Relaxed structures: Pa-3 PtAs2(100) on Pm-3m BaSnO3(110)

2 cells of PtAs2(100) on 3 of BaSnO3(110), with [010] along [1-10]; the film is strained by +3.1% and −2.7% in the plane and +0.3% along its normal. The learned potential PET-MAD placed the film on the substrate, for up to three pairs of terminations. DFT then relaxed up to 6 Å on each side of the interface, with the rest of the substrate held and the rest of the film rigid, and the same atoms of each slab alone.

The interface (64 As, 21 Ba, 63 O, 32 Pt and 21 Sn atoms), relaxed in r2SCAN+rVV10:
201
Lattice="0 5.8312 0 -12.3698 0 0 0 0 57.6" pbc="T T F"
O -10.307 4.471 6.928
O -6.184 4.471 6.928
O -2.061 4.471 6.928
Ba -8.245 5.684 7.937
Ba -4.122 5.684 7.937
Ba 0.001 5.684 7.937
O -8.245 2.621 8.081
O -4.122 2.621 8.081
O 0.001 2.621 8.081
Sn -10.307 2.974 8.178
Sn -6.183 2.974 8.178
Sn -2.06 2.974 8.178
O -10.308 1.304 9.376
O -6.185 1.304 9.376
O -2.061 1.304 9.376
O -10.312 4.23 9.749
O -6.188 4.23 9.749
O -2.065 4.23 9.749
O -8.247 0.017 11.008
O -4.124 0.017 11.008
O -0.001 0.017 11.008
Sn -10.309 5.826 11.012
Sn -6.185 5.826 11.012
Sn -2.062 5.826 11.012
Ba -8.249 2.889 11.058
Ba -4.126 2.889 11.058
Ba -0.003 2.889 11.058
O -10.308 1.458 12.481
O -6.185 1.458 12.481
O -2.062 1.458 12.481
O -10.308 4.373 12.481
O -6.185 4.373 12.481
O -2.062 4.373 12.481
Ba -8.246 0 13.938
Ba -4.123 0 13.938
Ba 0 0 13.938
Sn -10.308 2.916 13.938
O -8.246 2.916 13.938
Sn -6.185 2.916 13.938
O -4.123 2.916 13.938
Sn -2.062 2.916 13.938
O 0 2.916 13.938
O -10.308 1.458 15.396
O -6.185 1.458 15.396
O -2.062 1.458 15.396
O -10.308 4.373 15.396
O -6.185 4.373 15.396
O -2.062 4.373 15.396
Sn -10.308 0 16.854
O -8.246 0 16.854
Sn -6.185 0 16.854
O -4.123 0 16.854
Sn -2.062 0 16.854
O 0 0 16.854
Ba -8.246 2.916 16.854
Ba -4.123 2.916 16.854
Ba 0 2.916 16.854
O -10.308 1.458 18.312
O -6.185 1.458 18.312
O -2.062 1.458 18.312
O -10.308 4.373 18.312
O -6.185 4.373 18.312
O -2.062 4.373 18.312
Ba -8.246 0 19.77
Ba -4.123 0 19.77
Ba 0 0 19.77
Sn -10.308 2.916 19.77
O -8.246 2.916 19.77
Sn -6.185 2.916 19.77
O -4.123 2.916 19.77
Sn -2.062 2.916 19.77
O 0 2.916 19.77
O -10.308 1.458 21.227
O -6.185 1.458 21.227
O -2.062 1.458 21.227
O -10.308 4.373 21.227
O -6.185 4.373 21.227
O -2.062 4.373 21.227
Ba -4.114 2.903 22.647
Sn -10.306 0.003 22.694
O -8.239 0.021 22.708
O -0.002 0.027 22.703
Ba -12.333 2.908 22.674
Ba -8.283 2.913 22.661
Sn -6.181 5.814 22.676
O -4.119 5.805 22.701
Sn -2.057 5.811 22.677
O -10.324 4.331 24.099
O -6.189 4.336 24.097
O -2.02 4.332 24.114
O -10.304 1.402 24.223
O -6.094 1.3 24.289
O -2.136 1.318 24.264
O -8.234 2.816 25.408
O -4.118 3.021 25.437
O -12.358 2.747 25.501
Sn -6.198 2.911 25.515
Sn -2.037 2.895 25.542
Ba -12.311 0.007 25.614
Ba -8.307 0.001 25.614
Sn -10.299 2.972 25.654
Ba -4.104 5.742 25.651
O -6.453 4.373 26.94
O -10.329 4.676 26.858
O -1.752 4.353 26.951
As -10.015 2.055 28.229
As -3.917 2.125 28.335
As -0.904 3.691 28.441
As -6.823 3.633 28.564
Pt -10.875 4.303 28.923
Pt -7.718 1.432 28.98
Pt -1.63 1.477 29.004
Pt -4.623 4.298 29.277
As -11.617 0.774 29.527
As -8.523 5.041 29.612
As -5.407 0.771 29.694
As -2.327 5.088 29.732
As -11.593 3.718 31.239
As -8.547 2.112 31.293
As -2.356 2.116 31.33
As -5.461 3.688 31.47
Pt -4.708 1.442 32.041
Pt -10.871 1.456 31.953
Pt -7.811 4.376 31.988
Pt -1.579 4.379 32.002
As -7.065 0.802 32.69
As -0.842 0.811 32.684
As -10.147 5.032 32.667
As -3.92 5.041 32.733
As -10.139 2.102 34.298
As -3.954 2.102 34.298
As -7.051 3.71 34.294
As -0.866 3.71 34.294
Pt -7.781 1.444 34.998
Pt -1.597 1.444 34.998
Pt -10.874 4.36 34.997
Pt -4.689 4.36 34.997
As -11.611 0.786 35.696
As -5.426 0.786 35.696
As -8.51 5.005 35.697
As -2.325 5.005 35.697
As -8.515 2.091 37.301
As -2.33 2.091 37.301
As -11.611 3.701 37.302
As -5.426 3.701 37.302
Pt -10.875 1.442 38.004
Pt -4.691 1.442 38.004
Pt -7.785 4.359 38.002
Pt -1.6 4.359 38.002
As -7.056 0.796 38.706
As -0.871 0.796 38.706
As -10.14 5.016 38.702
As -3.955 5.016 38.702
As -10.139 2.102 40.31
As -3.954 2.102 40.31
As -7.051 3.71 40.305
As -0.866 3.71 40.305
Pt -7.781 1.444 41.01
Pt -1.597 1.444 41.01
Pt -10.874 4.36 41.008
Pt -4.689 4.36 41.008
As -11.611 0.786 41.707
As -5.426 0.786 41.707
As -8.51 5.005 41.708
As -2.325 5.005 41.708
As -8.515 2.091 43.312
As -2.33 2.091 43.312
As -11.611 3.701 43.313
As -5.426 3.701 43.313
Pt -10.875 1.442 44.015
Pt -4.691 1.442 44.015
Pt -7.785 4.359 44.013
Pt -1.6 4.359 44.013
As -7.056 0.796 44.717
As -0.871 0.796 44.717
As -10.14 5.016 44.713
As -3.955 5.016 44.713
As -10.13 2.115 46.322
As -3.945 2.115 46.322
As -7.035 3.695 46.321
As -0.85 3.695 46.321
Pt -7.795 1.454 47.019
Pt -1.61 1.454 47.019
Pt -10.887 4.359 47.018
Pt -4.702 4.359 47.018
As -11.63 0.791 47.665
As -5.445 0.791 47.665
As -8.54 5.02 47.663
As -2.355 5.02 47.663
As -8.48 2.104 49.425
As -2.296 2.104 49.425
As -11.575 3.707 49.425
As -5.39 3.707 49.425
Pt -10.847 1.39 49.877
Pt -4.662 1.39 49.877
Pt -7.757 4.422 49.874
Pt -1.573 4.422 49.874
As -6.888 0.734 50.671
As -0.703 0.734 50.671
As -9.982 5.077 50.67
As -3.797 5.077 50.67

The strained slab of Pa-3 PtAs2(100) alone (64 As and 32 Pt atoms), relaxed in r2SCAN+rVV10:
96
Lattice="0 5.8312 0 -12.3698 0 0 0 0 35.84" pbc="T T F"
As -9.855 2.122 6.72
As -3.671 2.122 6.72
As -6.763 3.626 6.719
As -0.578 3.626 6.719
Pt -7.638 1.473 7.579
Pt -1.453 1.473 7.579
Pt -10.731 4.275 7.578
Pt -4.546 4.275 7.578
As -11.445 0.773 8.025
As -5.26 0.773 8.025
As -8.353 4.975 8.023
As -2.168 4.975 8.023
As -8.527 2.073 9.732
As -2.341 2.073 9.732
As -11.619 3.674 9.732
As -5.434 3.674 9.732
Pt -10.854 1.409 10.399
Pt -4.669 1.409 10.399
Pt -7.763 4.339 10.398
Pt -1.578 4.339 10.397
As -7.018 0.754 11.098
As -0.833 0.754 11.098
As -10.111 4.993 11.099
As -3.926 4.993 11.099
As -10.12 2.069 12.712
As -3.935 2.069 12.712
As -7.032 3.678 12.707
As -0.847 3.678 12.707
Pt -7.763 1.411 13.412
Pt -1.578 1.411 13.412
Pt -10.855 4.327 13.41
Pt -4.67 4.327 13.41
As -11.592 0.754 14.109
As -5.407 0.754 14.109
As -8.491 4.973 14.11
As -2.306 4.973 14.11
As -8.496 2.059 15.714
As -2.311 2.059 15.714
As -11.592 3.668 15.716
As -5.408 3.668 15.716
Pt -10.857 1.409 16.417
Pt -4.672 1.409 16.417
Pt -7.766 4.327 16.415
Pt -1.581 4.327 16.415
As -7.037 0.763 17.119
As -0.852 0.763 17.119
As -10.121 4.983 17.115
As -3.936 4.983 17.115
As -10.12 2.069 18.723
As -3.935 2.069 18.723
As -7.032 3.678 18.718
As -0.847 3.678 18.718
Pt -7.763 1.411 19.423
Pt -1.578 1.411 19.423
Pt -10.855 4.327 19.421
Pt -4.67 4.327 19.421
As -11.592 0.754 20.12
As -5.407 0.754 20.12
As -8.491 4.973 20.121
As -2.306 4.973 20.121
As -8.496 2.059 21.725
As -2.311 2.059 21.725
As -11.592 3.668 21.727
As -5.408 3.668 21.727
Pt -10.857 1.409 22.428
Pt -4.672 1.409 22.428
Pt -7.766 4.327 22.426
Pt -1.581 4.327 22.426
As -7.037 0.763 23.13
As -0.852 0.763 23.13
As -10.121 4.983 23.126
As -3.936 4.983 23.126
As -10.111 2.083 24.736
As -3.926 2.083 24.736
As -7.016 3.663 24.735
As -0.831 3.663 24.735
Pt -7.776 1.421 25.432
Pt -1.591 1.421 25.432
Pt -10.868 4.327 25.432
Pt -4.683 4.327 25.432
As -11.611 0.758 26.078
As -5.426 0.758 26.078
As -8.521 4.987 26.076
As -2.336 4.987 26.076
As -8.461 2.071 27.839
As -2.277 2.071 27.839
As -11.556 3.675 27.838
As -5.371 3.675 27.838
Pt -10.828 1.357 28.291
Pt -4.643 1.357 28.291
Pt -7.738 4.389 28.287
Pt -1.554 4.389 28.287
As -6.869 0.701 29.084
As -0.684 0.701 29.084
As -9.963 5.044 29.083
As -3.778 5.044 29.083
